Relaxed structures from a DFT study of Sb on Hf's site in HfZrO4 (P21)

They can include metastable forms and reference structures, such as a clean host or a free molecule. Learned potentials proposed many of the starting structures, and made any amorphous part.

A periodic cell (Hf15O64SbZr16, charge +1), relaxed in HSE06:
96
Lattice="-0.0046 0 10.5321 10.0993 0 5.2652 -0.0023 10.1551 5.266" pbc="T T T"
O 2.165 0.654 1.925
Zr 1.183 2.551 2.459
O 2.861 3.255 3.327
O 0.124 1.275 3.762
O 5.223 1.267 3.842
O 0.178 6.408 3.855
O 0.185 3.834 4.051
O 2.836 0.755 4.522
O 7.868 0.762 4.525
O 2.855 5.821 4.548
Hf 3.859 2.534 5.098
Hf 6.234 0.012 5.435
Hf 1.176 5.087 5.438
O 2.196 3.311 5.959
O 7.232 3.272 5.979
O 2.23 8.363 5.991
O 10.04 1.22 6.287
O 4.871 1.265 6.454
O 4.894 6.335 6.47
O 4.872 3.799 6.696
O 2.188 0.741 7.165
O 7.258 0.762 7.172
O 2.195 5.825 7.182
O 7.252 5.82 7.178
Zr 1.165 2.549 7.714
Zr 6.222 2.537 7.734
Zr 6.265 7.605 7.744
Zr 1.199 7.568 7.815
Zr 3.874 5.066 8.066
Zr 8.926 5.088 8.066
Zr 3.906 10.135 8.085
O 2.852 3.269 8.622
O 7.893 3.305 8.615
O 2.882 8.339 8.627
O 7.969 8.342 8.633
O 0.021 1.381 8.929
O 5.116 1.253 9.105
O 0.171 6.348 9.135
O 5.233 6.338 9.112
O 0.168 3.841 9.322
O 5.218 3.801 9.335
O 5.25 8.882 9.338
O 0.164 8.88 9.379
O 2.674 0.721 9.836
O 7.849 0.767 9.797
O 2.844 5.825 9.815
O 7.912 5.84 9.823
Hf 8.906 2.551 10.336
Hf 3.854 2.552 10.367
Hf 3.885 7.599 10.37
Hf 8.918 7.621 10.383
Hf 6.203 -0.001 10.705
Hf 1.174 5.06 10.7
Hf 6.234 5.069 10.693
Hf 1.184 10.145 10.696
O 7.235 3.286 11.242
O 2.191 3.286 11.255
O 2.22 8.366 11.253
O 7.276 8.392 11.279
O 9.921 1.265 11.639
O 4.824 1.258 11.73
O 4.874 6.344 11.736
O 9.923 6.369 11.755
O 4.855 3.804 11.94
O 9.905 3.82 11.937
O 4.877 8.884 11.962
O 10.004 8.9 12.009
O 7.208 0.758 12.431
O 2.181 5.81 12.446
O 7.227 5.821 12.441
Zr 6.216 2.549 12.993
Zr 1.22 7.602 12.999
Zr 6.231 7.61 13.005
Zr 8.893 0.033 13.294
Zr 3.863 5.072 13.33
Zr 8.907 5.089 13.327
Zr 3.832 10.123 13.301
Zr 8.869 10.126 13.359
O 7.878 3.314 13.878
O 2.886 8.324 13.887
O 7.921 8.344 13.899
O 5.228 6.337 14.375
O 5.205 3.809 14.596
O 5.235 8.875 14.604
O 0.223 9.031 14.725
O 7.896 5.836 15.086
Hf 8.909 2.534 15.572
Hf 3.916 7.578 15.625
Hf 8.915 7.601 15.667
Hf 6.237 5.05 15.968
Sb 1.242 10.03 16.111
O 7.259 8.39 16.535
O 9.924 6.328 17.006
O 9.897 3.765 17.22
O 4.884 8.867 17.232
O 9.956 8.876 17.275

A periodic cell (Hf15O64SbZr16, net moment 1 μB), relaxed in HSE06:
96
Lattice="-0.0046 0 10.5321 10.0993 0 5.2652 -0.0023 10.1551 5.266" pbc="T T T"
O 2.163 0.691 1.932
Zr 1.155 2.557 2.456
Zr 3.897 0.003 2.807
O 2.871 3.254 3.326
O 5.235 1.279 3.847
O 0.185 6.359 3.846
O 0.189 1.28 3.853
O 0.184 3.822 4.045
O 2.866 0.734 4.548
O 7.895 0.736 4.55
O 2.864 5.814 4.551
Hf 3.866 2.544 5.086
Hf 1.175 0.008 5.426
Hf 6.226 0.007 5.43
Hf 1.174 5.085 5.427
O 2.187 3.284 5.956
O 7.237 3.268 5.964
O 2.209 8.332 5.971
O 4.852 1.276 6.463
O 9.845 1.314 6.527
O 4.871 6.347 6.459
O 4.869 3.811 6.676
O 2.167 0.724 7.193
O 7.194 0.704 7.195
O 2.17 5.797 7.186
O 7.226 5.804 7.179
Zr 6.232 2.542 7.724
Zr 1.162 2.556 7.721
Zr 6.239 7.623 7.721
Zr 1.176 7.601 7.767
Zr 8.918 0.026 8.059
Zr 3.868 5.077 8.057
Zr 8.921 5.095 8.054
O 2.871 3.254 8.605
O 7.923 3.27 8.595
O 2.877 8.337 8.601
O 7.93 8.335 8.6
O 0.075 1.352 9.011
O 5.217 1.278 9.111
O 0.174 6.357 9.121
O 5.229 6.353 9.104
O 0.181 3.838 9.317
O 5.232 3.818 9.317
O 0.186 8.898 9.322
O 5.237 8.893 9.312
O 2.908 0.693 9.838
O 7.9 0.748 9.809
O 2.855 5.815 9.814
O 7.91 5.819 9.817
Hf 8.921 2.549 10.35
Hf 3.873 2.554 10.361
Hf 3.875 7.613 10.354
Hf 8.922 7.618 10.351
Hf 6.218 0.013 10.692
Hf 1.17 5.082 10.698
Hf 6.224 5.082 10.692
O 2.18 3.265 11.231
O 7.233 3.28 11.228
O 2.195 8.355 11.233
O 7.243 8.354 11.229
O 4.853 1.28 11.74
O 9.914 1.279 11.695
O 4.861 6.351 11.727
O 9.913 6.359 11.736
O 4.862 3.815 11.934
O 9.905 3.822 11.932
O 4.868 8.884 11.932
O 9.942 8.885 11.952
O 7.215 0.741 12.44
O 2.169 5.799 12.45
O 7.22 5.805 12.442
Zr 6.226 2.555 12.991
Zr 1.183 7.63 12.985
Zr 6.239 7.625 12.986
Zr 8.911 0.024 13.307
Zr 3.858 5.08 13.321
Zr 8.907 5.089 13.328
Zr 3.868 10.153 13.301
O 7.897 3.296 13.872
O 2.881 8.333 13.871
O 7.933 8.335 13.859
O 5.23 6.35 14.368
O 5.22 3.817 14.583
O 0.191 8.896 14.568
O 5.252 8.891 14.571
O 7.902 5.828 15.085
Hf 8.928 2.529 15.608
Hf 3.912 7.603 15.597
Hf 8.917 7.631 15.624
Hf 6.232 5.065 15.958
Sb 1.262 10.068 16.018
O 7.238 8.369 16.499
O 9.91 6.367 16.998
O 9.919 3.838 17.202
O 4.864 8.891 17.196
O 9.919 8.899 17.201

A periodic cell (Hf15O64SbZr16, charge -1), relaxed in HSE06:
96
Lattice="-0.0046 0 10.5321 10.0993 0 5.2652 -0.0023 10.1551 5.266" pbc="T T T"
O 2.205 0.741 1.974
Zr 1.147 2.55 2.456
Zr 3.894 0.012 2.814
O 2.871 3.265 3.338
O 0.192 6.324 3.848
O 0.22 1.272 3.876
O 5.243 1.285 3.85
O 0.18 3.808 4.049
O 2.892 0.728 4.582
O 7.894 0.728 4.561
O 2.869 5.811 4.554
Hf 3.869 2.548 5.087
Hf 1.18 0.009 5.422
Hf 1.175 5.078 5.423
O 2.185 3.273 5.953
O 7.241 3.271 5.957
O 2.219 8.282 5.992
O 4.853 1.281 6.469
O 4.861 6.344 6.455
O 9.743 1.39 6.633
O 4.87 3.812 6.673
O 2.162 0.715 7.216
O 7.17 0.676 7.2
O 2.155 5.766 7.196
O 7.218 5.796 7.181
Zr 6.247 2.543 7.716
Zr 1.159 2.555 7.716
Zr 1.159 7.609 7.743
Zr 6.221 7.625 7.719
Zr 3.894 0.019 8.043
Zr 8.932 0.029 8.043
Zr 3.86 5.074 8.056
Zr 8.919 5.09 8.055
O 2.88 3.246 8.6
O 7.929 3.266 8.594
O 2.862 8.346 8.609
O 7.87 8.34 8.607
O 0.018 1.386 8.964
O 5.296 1.295 9.111
O 0.169 6.36 9.121
O 5.221 6.357 9.103
O 0.188 3.841 9.322
O 5.239 3.829 9.314
O 0.188 8.899 9.31
O 5.223 8.892 9.317
O 3.048 0.714 9.831
O 7.926 0.735 9.816
O 2.856 5.814 9.816
O 7.909 5.819 9.814
Hf 8.929 7.626 10.344
Hf 8.927 2.537 10.353
Hf 3.894 2.557 10.357
Hf 3.864 7.618 10.354
Hf 6.227 0.02 10.685
Hf 1.167 5.09 10.702
Hf 6.227 5.089 10.691
Hf 6.225 10.153 10.698
O 2.19 3.265 11.225
O 7.238 3.282 11.223
O 2.184 8.348 11.238
O 7.226 8.338 11.219
O 4.878 1.291 11.744
O 9.926 1.276 11.686
O 4.857 6.349 11.724
O 9.912 6.336 11.724
O 4.875 3.822 11.941
O 9.903 3.813 11.933
O 4.859 8.88 11.93
O 9.878 8.834 11.977
O 7.223 0.743 12.435
O 7.221 5.803 12.443
O 2.17 5.8 12.451
Zr 6.234 2.556 12.992
Zr 1.157 7.641 12.984
Zr 6.241 7.629 12.98
Zr 8.913 0.004 13.304
Zr 3.852 5.078 13.322
Zr 8.909 5.086 13.33
O 7.892 3.309 13.876
O 7.912 8.327 13.873
O 2.863 8.354 13.887
O 5.229 6.352 14.365
O 0.123 8.819 14.467
O 5.223 3.82 14.585
O 5.251 8.896 14.565
O 7.903 5.826 15.088
Hf 8.934 2.515 15.618
Hf 3.907 7.605 15.592
Hf 8.912 7.643 15.613
Hf 6.232 5.068 15.956
Sb 1.336 10.09 15.972
O 7.227 8.364 16.498
O 9.902 6.38 17.001
O 9.938 3.871 17.199
O 4.857 8.9 17.192
O 9.899 8.907 17.159

A periodic cell (Hf15O64SbZr16, charge +1), relaxed in DD-RSH-CAM:
96
Lattice="-0.0046 0 10.5321 10.0993 0 5.2652 -0.0023 10.1551 5.266" pbc="T T T"
O 2.176 0.666 1.916
Zr 1.183 2.542 2.458
O 2.846 3.268 3.337
O 0.102 1.275 3.731
O 5.209 1.263 3.824
O 0.165 6.406 3.842
O 0.175 3.83 4.061
O 2.824 0.767 4.514
O 7.852 0.77 4.518
O 2.841 5.832 4.533
Hf 3.856 2.523 5.097
Hf 6.239 0.003 5.434
Hf 1.18 5.078 5.437
O 2.21 3.322 5.972
O 7.247 3.281 5.99
O 2.242 8.372 5.999
O 10.06 1.225 6.263
O 4.882 1.259 6.443
O 4.904 6.328 6.454
O 4.885 3.795 6.713
O 2.2 0.758 7.163
O 7.272 0.776 7.162
O 2.207 5.833 7.173
O 7.267 5.838 7.165
Zr 1.166 2.542 7.711
Zr 6.225 2.529 7.738
Zr 6.268 7.597 7.748
Zr 1.206 7.559 7.822
Zr 3.868 5.055 8.064
Zr 8.924 5.082 8.061
Zr 3.903 10.128 8.082
O 2.835 3.283 8.634
O 7.878 3.322 8.624
O 2.867 8.357 8.64
O 7.952 8.355 8.645
O 5.101 1.249 9.09
O 0.156 6.346 9.118
O 5.218 6.332 9.095
O 0.158 3.839 9.337
O 5.205 3.794 9.35
O 0.151 8.874 9.399
O 5.239 8.877 9.352
O 2.663 0.722 9.837
O 7.83 0.781 9.78
O 2.825 5.843 9.799
O 7.898 5.856 9.81
Hf 8.905 2.54 10.335
Hf 3.846 2.54 10.368
Hf 3.882 7.589 10.37
Hf 8.914 7.614 10.381
Hf 1.177 5.05 10.695
Hf 6.24 5.058 10.692
Hf 1.193 10.128 10.695
O 2.203 3.298 11.265
O 7.251 3.298 11.253
O 2.241 8.38 11.272
O 7.298 8.41 11.298
O 9.937 1.251 11.605
O 4.834 1.251 11.717
O 4.885 6.337 11.722
O 9.935 6.368 11.743
O 4.871 3.795 11.954
O 9.919 3.815 11.95
O 4.894 8.876 11.98
O 10.033 8.909 12.03
O 7.223 0.774 12.421
O 2.196 5.821 12.436
O 7.243 5.836 12.429
Zr 6.222 2.543 13
Zr 1.228 7.589 13.001
Zr 6.236 7.597 13.008
Zr 8.887 0.023 13.287
Zr 3.859 5.057 13.325
Zr 8.903 5.078 13.324
Zr 3.829 10.113 13.298
Zr 8.86 10.114 13.36
O 7.854 3.34 13.894
O 2.869 8.341 13.902
O 7.906 8.356 13.914
O 10.082 1.397 14.157
O 5.21 6.333 14.358
O 5.191 3.803 14.61
O 5.228 8.867 14.618
O 0.21 9.034 14.745
O 7.881 5.851 15.074
Hf 8.908 2.52 15.565
Hf 3.912 7.566 15.624
Hf 8.911 7.59 15.671
Hf 6.245 5.036 15.964
Hf 6.203 10.144 15.974
Sb 1.246 10.02 16.122
O 7.282 8.411 16.556
O 9.937 6.323 16.996
O 9.91 3.766 17.234
O 4.9 8.863 17.248
O 9.973 8.87 17.298

A periodic cell (Hf15O64SbZr16, net moment 1 μB), relaxed in DD-RSH-CAM:
96
Lattice="-0.0046 0 10.5321 10.0993 0 5.2652 -0.0023 10.1551 5.266" pbc="T T T"
O 2.178 0.703 1.919
Zr 1.154 2.546 2.462
O 2.848 3.274 3.339
O 0.17 1.272 3.828
O 5.217 1.269 3.825
O 0.168 6.351 3.823
O 0.167 3.816 4.064
O 2.849 0.752 4.529
O 7.871 0.755 4.531
O 2.846 5.832 4.534
Hf 3.858 2.531 5.088
Hf 1.18 5.075 5.425
O 2.205 3.307 5.971
O 7.254 3.286 5.981
O 2.238 8.357 5.989
O 4.868 1.267 6.442
O 4.892 6.337 6.437
O 9.857 1.312 6.512
O 4.886 3.8 6.699
O 2.187 0.745 7.179
O 7.214 0.729 7.18
O 2.193 5.823 7.171
O 7.248 5.826 7.163
Zr 1.165 2.544 7.721
Zr 6.236 2.529 7.728
Zr 6.245 7.605 7.727
Zr 1.182 7.585 7.777
Zr 8.913 0.016 8.053
Zr 3.863 5.061 8.052
Zr 8.915 5.083 8.05
Zr 3.893 10.139 8.07
O 2.85 3.273 8.622
O 7.9 3.296 8.611
O 2.858 8.357 8.616
O 7.91 8.355 8.616
O 0.022 1.372 8.959
O 5.197 1.269 9.088
O 5.211 6.342 9.081
O 0.156 6.351 9.101
O 0.161 3.836 9.338
O 5.214 3.81 9.338
O 0.169 8.889 9.345
O 5.221 8.884 9.333
O 2.891 0.702 9.824
O 7.88 0.768 9.79
O 2.835 5.833 9.797
O 7.893 5.84 9.8
Hf 3.867 2.539 10.363
Hf 8.913 2.537 10.351
Hf 3.87 7.598 10.357
Hf 8.919 7.609 10.351
Hf 6.223 0.001 10.689
Hf 1.174 5.068 10.698
Hf 6.234 5.069 10.688
Hf 6.231 10.149 10.697
Hf 1.181 10.151 10.688
O 7.25 3.298 11.246
O 7.268 8.376 11.249
O 2.199 3.281 11.25
O 2.215 8.374 11.251
O 4.867 1.27 11.722
O 9.933 1.272 11.666
O 4.88 6.341 11.706
O 9.932 6.356 11.718
O 4.878 3.806 11.956
O 9.921 3.816 11.953
O 4.889 8.874 11.955
O 9.971 8.88 11.982
O 7.235 0.765 12.421
O 2.191 5.822 12.434
O 7.241 5.828 12.428
Zr 6.23 2.543 12.997
Zr 1.189 7.621 12.992
Zr 6.248 7.613 12.99
Zr 8.903 0.012 13.299
Zr 3.852 5.065 13.316
Zr 8.901 5.077 13.325
Zr 3.861 10.139 13.298
O 7.869 3.325 13.887
O 2.873 8.345 13.878
O 7.913 8.36 13.876
O 5.211 6.342 14.343
O 5.2 3.81 14.603
O 0.18 8.89 14.588
O 5.238 8.88 14.591
O 7.881 5.851 15.068
Hf 8.919 2.513 15.605
Hf 3.911 7.586 15.597
Hf 8.911 7.619 15.628
Hf 6.239 5.049 15.955
Sb 1.281 10.047 16.041
O 7.257 8.389 16.518
O 9.928 6.36 16.98
O 9.938 3.833 17.227
O 4.887 8.879 17.222
O 9.938 8.893 17.223

A periodic cell (Hf15O64SbZr16, charge -1), relaxed in DD-RSH-CAM:
96
Lattice="-0.0046 0 10.5321 10.0993 0 5.2652 -0.0023 10.1551 5.266" pbc="T T T"
O 2.221 0.753 1.948
Zr 1.14 2.543 2.467
O 2.848 3.287 3.353
O 5.226 1.274 3.83
O 0.179 6.303 3.826
O 0.213 1.259 3.865
O 0.165 3.794 4.069
O 7.873 0.744 4.547
O 2.852 5.831 4.54
O 2.875 0.745 4.56
Hf 3.863 2.536 5.09
Hf 1.184 0 5.416
Hf 1.181 5.068 5.419
O 2.204 3.294 5.971
O 7.261 3.287 5.973
O 2.249 8.327 6.006
O 4.88 6.334 6.429
O 4.862 1.269 6.45
O 9.727 1.408 6.65
O 4.888 3.8 6.695
O 2.179 0.735 7.206
O 7.18 0.694 7.19
O 2.178 5.798 7.179
O 7.238 5.818 7.166
Zr 1.164 2.543 7.72
Zr 6.252 2.526 7.721
Zr 6.225 7.607 7.723
Zr 1.159 7.6 7.751
Zr 3.891 0.005 8.039
Zr 8.933 0.024 8.037
Zr 3.855 5.059 8.049
Zr 8.913 5.079 8.052
Zr 3.891 10.149 8.078
O 2.863 3.263 8.619
O 7.909 3.287 8.608
O 2.841 8.366 8.621
O 7.842 8.366 8.621
O 5.281 1.285 9.09
O 5.2 6.346 9.076
O 0.151 6.353 9.098
O 0.168 3.837 9.343
O 5.222 3.823 9.336
O 0.174 8.889 9.325
O 5.201 8.885 9.338
O 3.046 0.714 9.824
O 7.91 0.755 9.799
O 2.837 5.828 9.798
O 7.89 5.838 9.798
Hf 8.928 7.615 10.343
Hf 3.892 2.547 10.365
Hf 8.92 2.525 10.358
Hf 3.856 7.601 10.356
Hf 6.232 0.009 10.681
Hf 1.17 5.077 10.703
Hf 6.236 5.077 10.689
Hf 6.23 10.137 10.7
O 2.207 3.28 11.245
O 7.255 3.3 11.241
O 7.247 8.355 11.235
O 2.203 8.367 11.253
O 4.895 1.284 11.727
O 9.945 1.275 11.667
O 4.876 6.34 11.7
O 9.932 6.332 11.704
O 4.889 3.813 11.964
O 9.92 3.808 11.954
O 9.893 8.823 11.999
O 4.878 8.868 11.952
O 7.243 0.766 12.419
O 2.192 5.823 12.437
O 7.242 5.824 12.43
Zr 6.239 2.544 12.998
Zr 1.155 7.636 12.99
Zr 6.25 7.617 12.983
Zr 3.844 5.065 13.316
Zr 8.903 5.073 13.327
O 7.867 3.333 13.888
O 2.851 8.37 13.894
O 7.892 8.353 13.886
O 10.076 1.396 14.192
O 5.21 6.344 14.338
O 0.105 8.792 14.461
O 5.206 3.812 14.605
O 5.24 8.885 14.583
O 7.882 5.848 15.071
Hf 8.925 2.497 15.616
Hf 3.909 7.592 15.587
Hf 8.906 7.634 15.613
Hf 6.24 5.052 15.954
Sb 1.373 10.08 15.986
O 7.244 8.383 16.512
O 9.921 6.38 16.982
O 9.962 3.876 17.227
O 4.879 8.889 17.217
O 9.913 8.905 17.167
Zr 8.904 10.143 18.563
